Relaxed structures from a DFT study of gaseous SiH(NHtBu)2; name: bis(tert-butylamido)hydridosilicon

They can include metastable forms and fragments. An ion may have rearranged or come apart. Learned potentials proposed many of the starting structures.

The neutral form of SiH(NHtBu)2 (8 C, 21 H, 2 N and 1 Si atoms, doublet), relaxed in ωB97X-D3(BJ):
32
pbc="F F F"
Si 0.338 -0.066 -1.257
H 0.589 -1.546 -1.228
C 3.154 1.65 1.179
C 2.47 0.406 0.6
C 1.594 -0.246 1.675
C 3.531 -0.594 0.115
N 1.613 0.838 -0.522
H 3.813 1.384 2.021
H 2.402 2.372 1.535
H 3.772 2.147 0.412
H 2.211 -0.564 2.529
H 0.83 0.459 2.034
H 1.075 -1.134 1.282
H 3.05 -1.487 -0.314
H 4.188 -0.917 0.94
H 4.161 -0.138 -0.666
H 2.095 1.479 -1.135
C -3.201 0.726 -1.552
C -2.463 -0.233 -0.605
C -3.198 -0.308 0.741
C -2.394 -1.628 -1.232
N -1.1 0.249 -0.356
H -4.235 0.391 -1.737
H -2.674 0.79 -2.516
H -3.244 1.739 -1.119
H -3.234 0.686 1.218
H -4.235 -0.656 0.607
H -2.679 -0.997 1.424
H -3.409 -2.022 -1.397
H -1.849 -2.325 -0.578
H -1.883 -1.6 -2.208
H -1.088 1.148 0.111

The cation of SiH(NHtBu)2 (8 C, 21 H, 2 N and 1 Si atoms, charge +1, singlet), relaxed in ωB97X-D3(BJ):
32
pbc="F F F"
Si 0 -1.103 0.528
H -0.37 -2.479 0.855
C 1.901 1.286 2.907
C 2.035 0.75 1.479
C 3.496 0.44 1.143
C 1.453 1.744 0.476
N 1.272 -0.534 1.404
H 2.475 2.217 3.017
H 2.294 0.562 3.639
H 0.849 1.495 3.154
H 4.104 1.354 1.216
H 3.916 -0.298 1.846
H 3.592 0.041 0.122
H 1.545 1.372 -0.558
H 2.012 2.688 0.528
H 0.401 1.978 0.707
H 1.635 -1.219 2.062
C -3.143 0.275 -1.17
C -1.992 -0.688 -1.47
C -2.386 -2.123 -1.128
C -1.554 -0.582 -2.933
N -0.826 -0.271 -0.622
H -4.013 0.031 -1.797
H -2.855 1.316 -1.386
H -3.449 0.209 -0.114
H -2.699 -2.222 -0.076
H -3.24 -2.423 -1.751
H -1.567 -2.832 -1.332
H -2.391 -0.844 -3.598
H -0.717 -1.264 -3.147
H -1.24 0.445 -3.179
H -0.537 0.679 -0.821

The anion of SiH(NHtBu)2 (8 C, 21 H, 2 N and 1 Si atoms, charge -1, singlet), relaxed in ωB97X-D3(BJ):
32
pbc="F F F"
Si 0.788 0.355 -1.671
H 1.414 1.757 -1.519
C -1.953 -1.235 -0.899
C -2.028 0.297 -0.945
C -2.988 0.787 0.153
C -2.571 0.732 -2.322
N -0.696 0.841 -0.688
H -1.235 -1.593 -1.654
H -1.604 -1.573 0.09
H -2.941 -1.686 -1.102
H -2.623 0.47 1.144
H -3.045 1.89 0.151
H -4.01 0.394 0.007
H -2.653 1.833 -2.367
H -1.865 0.413 -3.104
H -3.568 0.302 -2.534
H -0.756 1.846 -0.568
C 2.252 1.133 1.214
C 2.089 -0.361 0.913
C 0.932 -0.919 1.768
C 3.391 -1.091 1.292
N 1.841 -0.549 -0.515
H 1.32 1.671 0.992
H 3.046 1.564 0.585
H 2.508 1.286 2.278
H 0.004 -0.4 1.49
H 1.118 -0.79 2.851
H 0.798 -1.997 1.569
H 3.617 -0.994 2.369
H 4.234 -0.684 0.711
H 3.308 -2.167 1.058
H 1.876 -1.533 -0.749
